Relaxed structures from a DFT study of interstitial H in amorphous In-Zn oxide (In:Zn = 1:5)

They can include metastable forms and reference structures, such as a clean host or a free molecule. Learned potentials proposed many of the starting structures, and made any amorphous part.

A periodic cell (HIn12O78Zn60, charge +1), relaxed in HSE06:
151
Lattice="12.2209 0 0 0 12.2209 0 0 0 12.2209" pbc="T T T"
O 5.25 6.797 0.05
O 3.038 0.546 0.074
Zn 7.799 1.126 0.177
Zn 3.482 5.928 0.3
In 4.912 11.789 0.275
O 5.409 1.784 0.379
Zn 10.343 5.965 0.441
O 0.114 5.8 0.525
O 0.645 10.198 0.51
Zn 6.601 5.423 0.61
Zn 3.494 2.292 0.729
O 2.744 4.077 0.657
O 12.025 0.623 0.755
Zn 10.378 1.856 0.83
In 10.857 11.066 0.84
Zn 0.381 3.81 0.998
Zn 1.556 11.973 1.028
O 10.272 7.897 1.094
O 9.319 0.153 1.22
Zn 1.235 8.534 1.194
In 4.922 8.583 1.165
O 7.069 9.185 1.218
O 8.448 5.806 1.297
O 2.968 7.653 1.337
Zn 8.302 7.764 1.686
O 7.844 2.386 1.785
O 5.446 4.667 1.966
O 10.742 3.304 2.057
O 4.878 10.612 2.06
In 5.9 2.711 2.318
Zn 0.215 5.878 2.603
O 3.749 2.438 2.708
Zn 2.958 4.278 2.662
Zn 9.282 4.637 2.68
Zn 8.608 0.929 2.837
O 1.003 4.138 2.931
O 0.615 7.787 2.9
Zn 6.612 10.158 2.906
O 10.914 10.424 2.909
O 2.01 11.776 2.86
O 5.728 7.615 3.013
In 10.8 8.182 3.349
Zn 2.612 7.566 3.361
Zn 5.174 5.848 3.482
O 10.677 6.024 3.5
O 8.744 8.642 3.478
Zn 3.565 10.803 3.476
O 7.519 11.716 3.543
Zn 0.206 11.465 3.614
Zn 11.229 2.444 3.847
O 3.184 5.814 3.822
Zn 9.148 10.617 3.862
In 2.6 1.323 4.01
O 0.49 1.19 4.254
O 6.249 2.165 4.333
O 2.98 9.171 4.323
O 9.602 1.43 4.419
Zn 7.106 7.926 4.351
O 8.545 4.531 4.544
O 4.096 0.016 4.798
Zn 6.124 0.227 4.761
Zn 8.09 2.686 4.833
Zn 1.112 4.079 4.931
O 6.345 9.675 4.932
O 5.323 4.886 5.199
Zn 10.363 5.147 5.248
O 2.693 2.946 5.408
Zn 4.774 3.046 5.38
O 0.393 10.834 5.447
O 11.488 3.572 5.499
Zn 4.604 9.085 5.464
O 10.888 8.222 5.572
Zn 7.119 5.178 5.822
Zn 3.466 5.687 5.843
O 9.329 10.894 5.792
Zn 1.901 9.814 5.91
O 1.199 5.723 5.984
Zn 0.724 0.478 6.069
O 7.465 7.108 6.062
Zn 0.24 7.295 6.075
O 4.235 7.395 6.413
Zn 11.061 10.042 6.379
In 9.446 0.606 6.495
O 8.326 2.273 6.746
Zn 9.278 7.583 6.663
In 7.41 10.267 6.733
O 6.398 12.06 6.661
O 3.562 10.157 6.869
O 4.753 2.056 7.101
O 10.02 5.777 7.143
In 4.27 12.105 7.086
O 11.393 0.85 7.161
Zn 11.611 2.782 7.3
Zn 5.934 7.307 7.332
O 1.311 8.361 7.292
O 2.164 0.638 7.423
Zn 9.03 3.978 7.609
O 7.155 4.396 7.642
O 3.132 4.822 7.644
Zn 6.573 2.436 7.726
In 2.836 2.693 7.72
Zn 3.217 8.386 7.738
Zn 1.147 5.176 7.864
O 8.967 9.204 7.856
O 6.144 9.167 7.986
O 11.739 10.359 8.193
O 0.922 3.266 8.382
Zn 0.411 12.081 8.619
O 8.636 12.055 8.688
O 10.283 3.126 8.787
O 5.523 6.369 9.015
Zn 0.384 8.759 8.985
Zn 7.69 8.451 9.13
Zn 3.781 5.715 9.157
In 10.257 6.308 9.261
O 4.792 11.865 9.255
Zn 7.01 5.216 9.385
O 0.062 5.746 9.381
In 10.031 10.602 9.353
Zn 6.78 0.118 9.523
O 8.277 6.678 9.487
Zn 9.606 1.422 9.627
O 6.869 2.021 9.575
O 3.767 8.3 9.573
Zn 5.028 9.974 9.68
O 10.839 8.265 9.793
O 11.12 0.218 9.979
O 3.621 2.555 9.999
Zn 11.644 3.867 10.044
H 2.92 8.293 10.108
Zn 3.268 0.609 10.15
O 1.599 11.867 10.208
Zn 5.5 7.527 10.547
O 1.409 8.408 10.617
O 6.627 9.116 10.595
O 2.693 5.601 10.703
Zn 5.568 2.72 10.78
Zn 2.281 3.679 10.885
O 10.124 4.999 10.985
Zn 0.951 6.513 11.008
Zn 0.277 0.979 11.096
Zn 8.6 3.855 11.231
O 6.752 4.356 11.152
Zn 2.075 10.181 11.176
O 9.246 2.099 11.447
O 0.507 2.95 11.395
O 9.653 10.229 11.456
Zn 10.572 8.499 11.597
O 6.819 11.869 11.57
O 4.035 10.043 11.684
Zn 7.694 10.141 11.877

A periodic cell (HIn12O78Zn60, charge -1), relaxed in r2SCAN:
151
Lattice="12.2209 0 0 0 12.2209 0 0 0 12.2209" pbc="T T T"
O 3.141 0.454 0.044
Zn 7.669 1.165 0.098
In 4.97 11.659 0.29
O 5.629 1.765 0.447
Zn 3.575 5.85 0.374
Zn 10.346 6.053 0.493
Zn 6.6 5.546 0.591
Zn 3.569 2.191 0.731
O 2.781 3.963 0.687
O 0.06 5.666 0.654
O 0.388 10.184 0.653
O 11.966 0.677 0.779
Zn 10.329 1.918 0.807
Zn 1.531 11.796 0.78
In 10.713 11.164 0.878
Zn 0.32 3.723 1.081
O 10.368 7.971 1.056
O 9.152 0.288 1.206
Zn 1.22 8.456 1.185
O 7.097 9.206 1.187
O 8.431 5.872 1.29
In 4.949 8.532 1.322
O 3 7.545 1.442
Zn 8.396 7.846 1.603
O 5.376 4.757 1.899
O 7.984 2.793 2.082
O 10.756 3.286 2.091
O 4.996 10.688 2.174
In 5.935 2.821 2.353
Zn 9.092 4.477 2.614
O 3.81 2.442 2.688
Zn 2.945 4.27 2.662
Zn 0.186 5.845 2.673
O 2.016 11.818 2.7
Zn 8.61 1.089 2.867
Zn 6.739 10.199 2.898
O 10.862 10.524 2.947
O 1.007 4.106 2.995
O 0.631 7.773 2.961
O 5.771 7.578 3.059
In 10.794 8.227 3.288
Zn 2.604 7.553 3.427
O 8.731 8.732 3.445
Zn 3.535 10.826 3.407
Zn 5.157 5.845 3.506
O 10.641 6.061 3.503
Zn 0.235 11.524 3.5
O 7.548 11.826 3.538
In 2.584 1.34 3.942
Zn 11.243 2.495 3.874
O 3.175 5.783 3.868
Zn 9.162 10.735 3.873
O 0.481 1.219 4.218
O 3.031 9.2 4.304
O 6.231 2.191 4.363
Zn 7.156 7.944 4.352
O 9.612 1.491 4.482
O 8.528 4.573 4.584
Zn 6.092 0.24 4.714
O 4.072 0.027 4.76
Zn 8.061 2.727 4.875
O 6.382 9.709 4.89
Zn 1.147 4.11 4.992
O 5.357 4.89 5.192
Zn 10.33 5.189 5.226
O 2.713 2.947 5.364
Zn 4.753 3.066 5.407
O 0.428 10.907 5.362
O 11.497 3.64 5.517
O 10.866 8.272 5.541
Zn 4.647 9.128 5.506
O 9.369 10.973 5.793
Zn 7.128 5.195 5.855
Zn 3.487 5.67 5.874
Zn 0.212 7.278 5.937
Zn 1.963 9.925 5.856
Zn 0.733 0.531 6.044
O 1.241 5.76 6.042
O 7.466 7.123 6.069
Zn 11.107 10.109 6.283
O 4.18 7.427 6.398
In 9.454 0.684 6.564
O 6.389 12.077 6.614
Zn 9.291 7.604 6.659
In 7.485 10.323 6.675
O 8.315 2.364 6.801
O 3.589 10.153 6.9
In 4.247 12.155 7.011
O 4.795 2.075 7.114
O 1.19 8.531 7.105
O 11.433 0.975 7.171
O 10.022 5.819 7.171
O 2.208 0.695 7.313
Zn 11.619 2.921 7.335
Zn 5.88 7.266 7.303
O 3.317 4.715 7.601
In 2.848 2.696 7.748
Zn 9.003 4.091 7.671
O 7.105 4.476 7.714
Zn 6.564 2.505 7.77
Zn 3.053 8.262 7.798
O 6.19 9.153 7.804
O 8.983 9.198 7.852
Zn 1.275 5.322 7.974
O 11.637 10.52 8.127
O 0.948 3.381 8.399
Zn 0.25 0.02 8.648
H 2.21 6.823 8.554
Zn 0.141 8.772 8.635
O 8.56 12.044 8.617
O 10.241 3.162 8.821
Zn 3.573 5.909 9.107
O 5.383 6.523 9.057
Zn 7.659 8.446 9.081
Zn 5.088 10.04 9.164
O 4.775 11.94 9.207
In 10.239 6.408 9.344
Zn 6.847 5.337 9.437
In 9.967 10.617 9.404
Zn 6.739 0.109 9.489
O 12.22 5.73 9.463
O 8.236 6.697 9.506
O 6.945 2.021 9.608
O 3.702 8.741 9.568
Zn 9.41 1.511 9.661
O 10.929 8.378 9.787
O 10.905 0.297 10.043
O 1.445 0.002 10.133
O 3.684 2.535 10.066
Zn 11.592 3.893 10.077
Zn 3.23 0.573 10.152
O 6.584 9.251 10.438
Zn 5.273 7.794 10.55
Zn 5.569 2.751 10.762
O 2.735 5.538 10.811
Zn 2.306 3.618 10.936
O 10.092 5.063 11.044
Zn 0.148 1.07 11.108
Zn 0.922 6.228 11.148
Zn 2.609 9.107 11.079
O 6.677 4.398 11.161
Zn 8.542 4.002 11.265
O 0.471 3.011 11.421
O 1.022 8.143 11.395
O 9.112 2.213 11.509
O 9.679 10.179 11.488
O 6.813 11.821 11.501
Zn 11.291 8.746 11.691
Zn 7.716 10.075 11.785
O 4.068 9.816 12.051
O 5.264 6.864 12.219

A periodic cell (HIn12O78Zn60, charge -1), relaxed in HSE06:
151
Lattice="12.2209 0 0 0 12.2209 0 0 0 12.2209" pbc="T T T"
O 3.151 0.439 0.047
Zn 7.665 1.175 0.135
In 4.959 11.638 0.291
Zn 3.565 5.865 0.354
O 5.623 1.78 0.456
Zn 10.34 6.059 0.496
Zn 6.595 5.536 0.581
O 0.377 10.186 0.648
Zn 3.59 2.185 0.729
O 2.82 3.969 0.681
O 0.053 5.675 0.65
O 11.964 0.671 0.77
Zn 10.323 1.902 0.81
Zn 1.525 11.802 0.794
In 10.72 11.161 0.887
Zn 0.294 3.737 1.082
O 10.368 7.976 1.061
O 9.166 0.274 1.214
Zn 1.208 8.453 1.18
O 7.099 9.192 1.186
O 8.435 5.856 1.293
In 4.958 8.52 1.318
O 3.005 7.559 1.433
Zn 8.407 7.84 1.614
O 5.414 4.744 1.917
O 7.964 2.744 2.066
O 10.74 3.276 2.095
O 4.991 10.681 2.167
In 5.926 2.812 2.359
Zn 9.054 4.433 2.597
O 3.806 2.432 2.692
Zn 2.934 4.258 2.659
Zn 0.182 5.858 2.669
O 2.013 11.82 2.708
Zn 8.607 1.059 2.876
Zn 6.725 10.183 2.897
O 1 4.113 2.984
O 0.632 7.787 2.96
O 10.865 10.522 2.951
O 5.769 7.587 3.059
In 10.801 8.229 3.296
Zn 2.61 7.565 3.415
O 8.741 8.722 3.45
Zn 3.535 10.829 3.406
Zn 5.149 5.848 3.497
O 10.662 6.09 3.526
Zn 0.241 11.516 3.523
O 7.549 11.799 3.538
In 2.589 1.337 3.945
Zn 11.243 2.484 3.883
O 3.174 5.786 3.853
Zn 9.162 10.709 3.889
O 0.497 1.219 4.223
O 3.032 9.208 4.314
O 6.235 2.184 4.356
Zn 7.157 7.946 4.357
O 9.609 1.478 4.483
O 8.528 4.555 4.569
Zn 6.094 0.233 4.711
O 4.068 0.032 4.758
Zn 8.066 2.713 4.882
O 6.389 9.702 4.901
Zn 1.14 4.114 4.984
O 5.356 4.89 5.186
Zn 10.328 5.18 5.215
O 2.714 2.95 5.348
Zn 4.757 3.067 5.402
O 0.432 10.909 5.384
O 11.495 3.633 5.517
O 10.867 8.282 5.543
Zn 4.644 9.139 5.519
Zn 7.128 5.189 5.845
O 9.363 10.984 5.806
Zn 3.489 5.675 5.866
Zn 0.222 7.3 5.943
Zn 1.972 9.928 5.873
O 1.231 5.765 6.029
Zn 0.733 0.533 6.053
O 7.466 7.111 6.065
Zn 11.103 10.111 6.299
O 4.181 7.43 6.399
In 9.46 0.683 6.561
O 6.383 12.068 6.608
Zn 9.287 7.605 6.661
In 7.483 10.329 6.678
O 8.326 2.35 6.801
O 3.602 10.172 6.911
In 4.253 12.169 7.009
O 4.795 2.079 7.111
O 1.187 8.542 7.123
O 11.426 0.972 7.169
O 10.024 5.821 7.167
O 2.231 0.711 7.295
Zn 11.62 2.917 7.343
Zn 5.878 7.27 7.3
O 3.314 4.71 7.593
In 2.848 2.702 7.722
Zn 9.007 4.093 7.665
O 7.112 4.465 7.703
Zn 6.57 2.498 7.774
Zn 3.05 8.25 7.797
O 6.2 9.152 7.794
O 8.983 9.214 7.845
Zn 1.273 5.315 7.958
O 11.623 10.517 8.15
O 0.959 3.376 8.383
H 2.205 6.818 8.563
O 8.555 12.043 8.629
Zn 0.227 0.02 8.663
Zn 0.138 8.782 8.66
O 10.238 3.165 8.823
Zn 3.586 5.891 9.107
O 5.385 6.53 9.058
Zn 7.668 8.456 9.076
Zn 5.069 10.034 9.128
O 4.777 11.936 9.202
In 10.238 6.411 9.338
Zn 6.851 5.346 9.418
O 12.207 5.73 9.448
In 9.959 10.637 9.41
Zn 6.733 0.108 9.524
O 8.243 6.699 9.462
O 6.941 2.016 9.611
O 3.703 8.732 9.565
Zn 9.402 1.514 9.665
O 10.918 8.363 9.793
O 10.901 0.306 10.041
O 1.445 0.03 10.124
Zn 3.233 0.587 10.147
O 3.687 2.542 10.082
Zn 11.584 3.908 10.078
O 6.597 9.268 10.425
Zn 5.292 7.811 10.547
Zn 5.575 2.756 10.77
O 2.72 5.545 10.804
Zn 2.305 3.625 10.944
O 10.082 5.085 11.036
Zn 0.147 1.08 11.106
O 6.692 4.405 11.145
Zn 0.91 6.242 11.129
Zn 2.626 9.091 11.081
Zn 8.553 3.995 11.261
O 0.461 3.024 11.424
O 1.02 8.155 11.39
O 9.107 2.208 11.515
O 9.684 10.197 11.485
O 6.8 11.829 11.538
Zn 11.281 8.76 11.688
Zn 7.712 10.081 11.793
O 4.088 9.796 12.052
O 5.266 6.865 12.214

A periodic cell (HIn12O78Zn60, charge -1), relaxed in r2SCAN:
151
Lattice="12.2209 0 0 0 12.2209 0 0 0 12.2209" pbc="T T T"
O 3.137 0.472 0.033
O 5.295 6.845 0.008
Zn 7.672 1.217 0.134
Zn 3.588 5.881 0.35
In 4.964 11.681 0.3
O 5.607 1.793 0.44
Zn 10.353 6.068 0.429
O 2.865 4.015 0.645
Zn 6.625 5.513 0.592
O 0.055 5.631 0.632
O 0.397 10.193 0.638
Zn 3.576 2.21 0.723
O 11.988 0.698 0.77
Zn 10.33 1.912 0.791
Zn 1.534 11.814 0.789
In 10.724 11.189 0.889
Zn 0.269 3.692 1.08
O 10.387 7.958 1.071
O 9.164 0.305 1.21
O 8.459 5.864 1.246
Zn 1.241 8.468 1.175
O 7.09 9.187 1.198
In 4.966 8.535 1.317
O 3.029 7.559 1.418
Zn 8.426 7.847 1.58
O 5.426 4.773 1.946
O 7.969 2.754 2.007
O 10.746 3.256 2.101
O 4.981 10.679 2.167
In 5.932 2.823 2.359
Zn 2.951 4.291 2.632
Zn 9.094 4.467 2.578
Zn 0.176 5.831 2.647
O 3.793 2.459 2.686
O 2.021 11.826 2.702
Zn 8.614 1.089 2.87
O 0.64 7.751 2.899
Zn 6.732 10.194 2.897
O 10.874 10.531 2.944
O 1.019 4.089 2.956
O 5.715 7.618 3.116
In 10.815 8.205 3.29
Zn 2.583 7.547 3.406
O 8.74 8.724 3.412
Zn 3.533 10.839 3.422
Zn 5.155 5.857 3.542
O 10.631 6.024 3.466
Zn 0.255 11.494 3.518
O 7.544 11.823 3.516
Zn 11.24 2.45 3.879
O 3.16 5.785 3.862
Zn 9.161 10.717 3.854
In 2.583 1.36 3.962
O 0.491 1.192 4.242
Zn 7.19 7.94 4.33
O 3.019 9.191 4.284
O 6.23 2.197 4.362
O 9.604 1.471 4.49
O 8.484 4.546 4.518
O 4.09 0.053 4.743
Zn 6.108 0.237 4.706
Zn 8.067 2.711 4.885
O 6.409 9.707 4.89
Zn 1.125 4.138 4.954
O 5.328 4.918 5.244
Zn 10.302 5.157 5.181
O 2.712 2.996 5.385
Zn 4.764 3.082 5.394
Zn 4.665 9.09 5.404
O 0.444 10.848 5.373
O 11.5 3.616 5.488
O 10.873 8.29 5.458
Zn 7.145 5.187 5.846
O 9.341 10.954 5.774
Zn 3.429 5.715 5.875
Zn 1.967 9.855 5.879
O 1.21 5.772 6.037
O 7.504 7.119 6.044
Zn 0.739 0.467 6.061
Zn 0.135 7.295 6.227
Zn 11.069 10.093 6.267
O 4.239 7.418 6.396
In 9.428 0.639 6.579
Zn 9.352 7.565 6.647
O 6.414 12.091 6.611
In 7.475 10.302 6.69
O 8.297 2.32 6.801
O 3.66 10.174 6.818
In 4.277 12.16 7.008
O 4.772 2.108 7.117
O 9.901 5.663 7.077
O 11.416 0.917 7.156
O 1.416 8.467 7.25
O 2.246 0.682 7.271
Zn 11.571 2.862 7.291
Zn 5.951 7.269 7.278
In 2.821 2.701 7.707
Zn 8.983 4.022 7.668
O 7.073 4.436 7.695
O 3.149 4.837 7.675
H 11.365 7.429 7.72
Zn 6.552 2.477 7.775
Zn 3.276 8.415 7.772
O 8.998 9.184 7.828
Zn 1.156 5.199 7.909
O 6.192 9.148 7.853
O 11.635 10.484 8.099
O 0.908 3.275 8.366
Zn 0.095 8.723 8.609
Zn 0.234 12.197 8.647
O 8.578 12.011 8.652
O 10.245 3.102 8.818
O 5.496 6.503 9.042
Zn 7.709 8.446 9.088
Zn 3.815 5.703 9.196
In 10.351 6.485 9.226
O 4.789 11.912 9.219
Zn 5.137 10.021 9.287
Zn 6.984 5.324 9.41
O 8.33 6.7 9.445
In 9.993 10.559 9.441
Zn 6.763 0.098 9.52
O 0.099 5.693 9.455
O 6.932 2.007 9.609
O 3.753 8.604 9.59
Zn 9.447 1.455 9.671
O 10.921 8.461 9.922
O 3.696 2.581 10.043
O 1.472 0.044 10.088
O 10.938 0.246 10.062
Zn 3.255 0.605 10.134
Zn 11.581 3.878 10.062
O 6.641 9.232 10.468
Zn 5.375 7.743 10.559
O 2.755 5.58 10.745
Zn 5.588 2.766 10.766
Zn 2.307 3.636 10.937
O 10.137 5.105 10.955
Zn 0.179 1.07 11.096
O 6.724 4.404 11.142
Zn 2.662 9.049 11.096
Zn 8.604 4.018 11.21
Zn 0.926 6.215 11.167
O 0.488 3.018 11.417
O 1.07 8.12 11.412
O 9.132 2.221 11.488
O 9.652 10.23 11.545
O 6.815 11.849 11.536
Zn 11.328 8.78 11.762
Zn 7.724 10.112 11.83
O 4.135 9.821 11.987

A periodic cell (HIn12O78Zn60, charge -1), relaxed in HSE06:
151
Lattice="12.2209 0 0 0 12.2209 0 0 0 12.2209" pbc="T T T"
O 3.153 0.459 0.04
O 5.292 6.845 0.005
Zn 7.673 1.213 0.154
Zn 3.578 5.892 0.336
In 4.956 11.656 0.301
Zn 10.347 6.078 0.43
O 5.616 1.803 0.456
O 2.887 4.016 0.645
Zn 6.618 5.508 0.589
O 0.048 5.639 0.626
O 0.387 10.196 0.636
Zn 3.601 2.205 0.724
O 11.987 0.692 0.759
Zn 10.325 1.9 0.798
Zn 1.53 11.82 0.8
In 10.729 11.19 0.896
Zn 0.257 3.708 1.08
O 10.387 7.965 1.075
O 9.173 0.296 1.218
O 8.46 5.852 1.246
Zn 1.23 8.466 1.177
O 7.091 9.176 1.193
In 4.974 8.522 1.316
O 3.033 7.57 1.415
Zn 8.431 7.841 1.589
O 7.961 2.728 2.018
O 5.451 4.758 1.959
O 10.743 3.249 2.102
O 4.979 10.669 2.161
In 5.933 2.817 2.365
Zn 2.946 4.278 2.634
Zn 9.075 4.445 2.575
Zn 0.166 5.841 2.64
O 3.795 2.45 2.692
O 2.021 11.825 2.708
Zn 8.607 1.065 2.877
O 0.636 7.76 2.903
Zn 6.723 10.176 2.896
O 10.874 10.534 2.942
O 1.016 4.104 2.95
O 5.732 7.614 3.104
In 10.814 8.203 3.292
Zn 2.585 7.552 3.396
O 8.745 8.719 3.415
Zn 3.534 10.839 3.417
Zn 5.151 5.857 3.534
O 10.634 6.04 3.474
Zn 0.26 11.488 3.532
O 7.542 11.799 3.516
Zn 11.242 2.438 3.885
O 3.165 5.788 3.854
Zn 9.163 10.699 3.867
In 2.592 1.354 3.962
O 0.513 1.194 4.243
Zn 7.192 7.939 4.34
O 3.024 9.194 4.288
O 6.236 2.187 4.355
O 9.604 1.457 4.49
O 8.486 4.532 4.516
O 4.086 0.054 4.741
Zn 6.109 0.229 4.705
Zn 8.075 2.7 4.889
Zn 1.121 4.14 4.948
O 6.411 9.698 4.899
O 5.332 4.918 5.241
Zn 10.303 5.144 5.174
O 2.717 2.997 5.369
Zn 4.776 3.082 5.389
Zn 4.66 9.099 5.422
O 0.44 10.849 5.386
O 11.502 3.606 5.487
O 10.872 8.295 5.453
Zn 7.148 5.185 5.845
O 9.333 10.965 5.785
Zn 3.435 5.72 5.87
Zn 1.966 9.853 5.877
O 1.202 5.772 6.032
O 7.501 7.112 6.049
Zn 0.736 0.465 6.063
Zn 0.14 7.305 6.215
Zn 11.06 10.091 6.276
O 4.232 7.424 6.406
In 9.434 0.639 6.578
O 6.403 12.076 6.608
Zn 9.35 7.563 6.656
In 7.47 10.304 6.688
O 8.305 2.307 6.801
O 3.655 10.189 6.825
In 4.279 12.167 7.007
O 4.773 2.11 7.116
O 9.912 5.662 7.07
O 2.263 0.694 7.247
O 11.411 0.913 7.153
Zn 11.576 2.856 7.298
Zn 5.943 7.273 7.282
O 1.402 8.472 7.251
In 2.817 2.706 7.66
Zn 8.992 4.023 7.662
O 7.085 4.428 7.692
O 3.15 4.831 7.67
H 11.329 7.439 7.715
Zn 6.558 2.478 7.782
Zn 3.262 8.431 7.769
O 6.197 9.15 7.844
O 8.994 9.204 7.823
Zn 1.157 5.19 7.901
O 11.62 10.486 8.113
O 0.926 3.271 8.343
Zn 0.07 8.723 8.606
O 8.579 12.014 8.663
Zn 0.219 12.196 8.661
O 10.248 3.106 8.819
O 5.49 6.502 9.049
Zn 7.715 8.454 9.081
Zn 3.823 5.675 9.197
In 10.35 6.494 9.227
O 4.791 11.909 9.213
Zn 5.133 10.017 9.27
Zn 6.986 5.335 9.399
O 0.089 5.699 9.441
O 8.337 6.703 9.401
In 9.988 10.576 9.446
Zn 6.759 0.102 9.54
O 6.93 2.006 9.614
O 3.754 8.606 9.584
Zn 9.445 1.46 9.675
O 10.903 8.459 9.93
O 1.477 0.07 10.081
O 10.937 0.253 10.06
Zn 3.261 0.624 10.132
O 3.709 2.589 10.075
Zn 11.568 3.897 10.068
O 6.648 9.239 10.457
Zn 5.379 7.753 10.557
O 2.745 5.585 10.739
Zn 5.601 2.771 10.781
Zn 2.307 3.641 10.944
O 10.127 5.126 10.947
Zn 0.18 1.082 11.091
O 6.74 4.414 11.132
Zn 2.673 9.036 11.094
Zn 8.614 4.015 11.223
Zn 0.917 6.228 11.153
O 0.479 3.033 11.414
O 1.07 8.128 11.417
O 9.128 2.218 11.496
O 9.656 10.251 11.543
O 6.798 11.848 11.559
Zn 11.323 8.798 11.76
Zn 7.722 10.113 11.832
O 4.146 9.801 11.995

A periodic cell (HIn12O78Zn60, charge -1), relaxed in r2SCAN:
151
Lattice="12.2209 0 0 0 12.2209 0 0 0 12.2209" pbc="T T T"
Zn 7.644 1.121 0.039
O 5.296 6.727 0.022
In 4.911 11.595 0.197
Zn 3.53 5.847 0.303
O 5.627 1.71 0.416
Zn 10.419 6.082 0.508
O 0.3 10.06 0.451
O 2.884 3.958 0.615
O 0.13 5.707 0.641
O 11.915 0.629 0.741
Zn 3.562 2.135 0.661
Zn 6.578 5.401 0.654
Zn 1.444 11.732 0.73
Zn 10.274 1.907 0.866
Zn 1.198 8.256 0.925
In 10.669 11.133 0.883
Zn 0.302 3.748 1.064
O 10.288 7.964 1.074
O 9.105 0.263 1.171
O 8.449 5.777 1.244
In 4.98 8.483 1.217
O 7.084 9.182 1.235
O 3.056 7.532 1.39
Zn 8.338 7.764 1.65
O 5.398 4.681 2.013
O 10.775 3.275 2.106
O 4.867 10.581 2.068
O 7.977 2.764 2.179
In 5.919 2.724 2.367
O 3.785 2.377 2.629
Zn 3.016 4.264 2.6
Zn 9.101 4.446 2.63
O 1.934 11.782 2.64
Zn 0.241 5.84 2.667
O 0.64 7.79 2.797
Zn 8.573 1.01 2.857
O 1.067 4.088 2.94
Zn 6.587 10.166 2.925
O 10.824 10.513 2.939
O 5.793 7.568 3.036
Zn 2.581 7.556 3.341
In 10.823 8.214 3.26
Zn 3.448 10.803 3.362
Zn 5.147 5.861 3.549
O 10.678 6.042 3.461
O 8.74 8.648 3.464
Zn 0.196 11.511 3.525
O 7.466 11.782 3.501
O 3.155 5.791 3.842
Zn 9.062 10.625 3.849
In 2.577 1.337 3.938
Zn 11.259 2.457 3.875
O 0.501 1.19 4.252
O 2.991 9.171 4.279
O 9.623 1.442 4.425
O 6.214 2.179 4.405
Zn 7.135 7.949 4.379
O 8.544 4.561 4.606
Zn 6.04 0.215 4.712
O 4.031 12.214 4.71
Zn 8.08 2.704 4.848
Zn 1.17 4.113 4.935
O 6.361 9.707 4.94
Zn 10.368 5.192 5.184
O 5.3 4.93 5.265
O 2.739 2.981 5.372
Zn 4.764 3.082 5.432
O 0.386 10.87 5.38
O 11.521 3.636 5.476
O 10.884 8.249 5.5
Zn 4.607 9.136 5.471
Zn 1.881 9.8 5.817
O 9.288 10.907 5.755
Zn 7.108 5.173 5.853
Zn 3.428 5.751 5.879
O 1.22 5.747 6.017
Zn 0.183 7.269 6.04
Zn 0.795 0.463 6.085
O 7.443 7.094 6.076
Zn 11.029 10.063 6.274
O 4.152 7.472 6.443
In 9.49 0.612 6.457
Zn 9.286 7.556 6.595
O 6.296 12.111 6.612
O 8.396 2.287 6.78
O 3.518 10.184 6.826
In 7.433 10.364 6.829
O 11.425 1.023 7.076
O 10.12 5.823 7.131
In 4.215 12.142 7.055
O 4.797 2.132 7.174
O 1.236 8.423 7.196
O 2.269 0.768 7.292
Zn 11.606 2.947 7.308
Zn 5.87 7.309 7.302
Zn 9.085 4.102 7.597
Zn 6.639 2.384 7.708
O 7.184 4.356 7.654
O 3.151 4.915 7.709
In 2.862 2.78 7.758
Zn 3.128 8.518 7.827
O 8.991 9.073 7.813
Zn 1.185 5.287 7.936
O 6.108 9.178 7.949
O 11.494 10.622 8.073
O 0.922 3.363 8.411
O 8.336 11.709 8.471
Zn 0.002 0.154 8.641
O 10.275 3.234 8.833
Zn 0.333 9.111 8.775
O 5.582 6.341 8.977
Zn 7.68 8.363 9.048
Zn 3.709 6.002 9.189
In 10.349 6.509 9.301
O 4.699 11.797 9.28
Zn 7.03 5.182 9.385
In 9.869 10.578 9.389
O 0.129 5.87 9.459
O 8.334 6.622 9.461
Zn 6.676 12.198 9.456
O 7.076 1.891 9.575
O 3.737 8.107 9.596
Zn 5.013 9.854 9.581
Zn 9.236 1.714 9.704
O 1.757 9.979 9.729
O 11.03 8.455 9.826
O 1.287 0.295 10.034
O 10.66 0.394 9.985
H 1.518 10.915 9.963
Zn 3.161 0.601 10.101
O 3.723 2.545 10.065
Zn 11.649 4.001 10.073
Zn 5.533 7.494 10.538
O 6.688 9.051 10.525
Zn 5.645 2.706 10.719
O 2.659 5.577 10.738
Zn 2.292 3.649 10.903
O 10.198 5.152 11.027
Zn 2.567 8.825 11.041
Zn 12.157 1.17 11.093
O 6.734 4.334 11.15
Zn 0.988 6.58 11.171
O 0.458 3.052 11.431
Zn 8.638 4.162 11.414
O 9.635 10.18 11.482
O 6.791 11.751 11.473
O 9.061 2.316 11.605
Zn 11.168 8.755 11.715
O 4.224 9.713 11.729
Zn 7.713 10.033 11.838
O 3.08 0.385 12.196
